Relaxed crystal structures

RuWO4 (P21), relaxed in r2SCAN:
{"group": "P2_1", "cell": {"a": 5.672, "b": 4.823, "c": 5.554, "beta": 121.19}, "sites": [["Ru", "2a", 0.237, 0.994, 0.7639], ["W", "2a", 0.7685, 0.0127, 0.7333], ["O", "2a", 0.0969, 0.2164, 0.9791], ["O", "2a", 0.873, 0.795, 0.5185], ["O", "2a", 0.3863, 0.6789, 0.06], ["O", "2a", 0.5991, 0.3065, 0.4484]]}

RuReO4 (P21), relaxed in r2SCAN:
{"group": "P2_1", "cell": {"a": 5.653, "b": 4.778, "c": 5.518, "beta": 121.01}, "sites": [["Ru", "2a", 0.2358, 0.995, 0.7645], ["Re", "2a", 0.7649, 0.0066, 0.7336], ["O", "2a", 0.0981, 0.2141, 0.9821], ["O", "2a", 0.8749, 0.7961, 0.516], ["O", "2a", 0.3877, 0.6796, 0.0602], ["O", "2a", 0.6, 0.3039, 0.4456]]}

RuTcO4 (P21), relaxed in r2SCAN:
{"group": "P2_1", "cell": {"a": 5.671, "b": 4.775, "c": 5.466, "beta": 121.59}, "sites": [["Ru", "2a", 0.2372, 0.995, 0.7668], ["Tc", "2a", 0.7637, 0.0062, 0.7317], ["O", "2a", 0.1107, 0.1912, 0.9961], ["O", "2a", 0.8786, 0.8059, 0.5032], ["O", "2a", 0.3866, 0.6766, 0.0464], ["O", "2a", 0.6071, 0.3221, 0.4526]]}

RuRe2O6 (Pbcn), relaxed in r2SCAN:
{"group": "Pbcn", "cell": {"a": 4.771, "b": 5.632, "c": 13.786}, "sites": [["Ru", "4c", 0, 0.8765, 0.25], ["Re", "8d", -0.0025, 0.1024, 0.0841], ["O", "8d", 0.2443, 0.3511, 0.0298], ["O", "8d", 0.24, 0.3589, 0.3652], ["O", "8d", 0.2404, 0.3773, 0.6911]]}

RuRe2O6 (P21/c), relaxed in r2SCAN:
{"group": "P2_1/c", "cell": {"a": 16.875, "b": 4.793, "c": 5.567, "beta": 121.29}, "sites": [["Re", "4e", 0.0778, 0.9924, 0.0221], ["Re", "4e", 0.4092, 0.9976, 0.0145], ["Ru", "4e", 0.7472, 0.997, 0.0065], ["O", "4e", 0.036, 0.2209, 0.235], ["O", "4e", 0.3724, 0.2135, 0.2376], ["O", "4e", 0.699, 0.2088, 0.2209], ["O", "4e", 0.1268, 0.7032, 0.3108], ["O", "4e", 0.4652, 0.688, 0.3106], ["O", "4e", 0.8038, 0.6846, 0.2995]]}

RuRe2O6 (P321), relaxed in r2SCAN:
{"group": "P321", "cell": {"a": 8.164, "c": 4.85}, "sites": [["Ru", "3e", 0.3189, 0, 0], ["Re", "1a", 0, 0, 0], ["Re", "2d", "1/3", "2/3", 0.4996], ["Re", "3f", 0.6514, 0, 0.5], ["O", "6g", 0.0932, 0.8715, 0.2526], ["O", "6g", 0.1052, 0.5396, 0.2493], ["O", "6g", 0.2188, 0.4417, 0.7431]]}
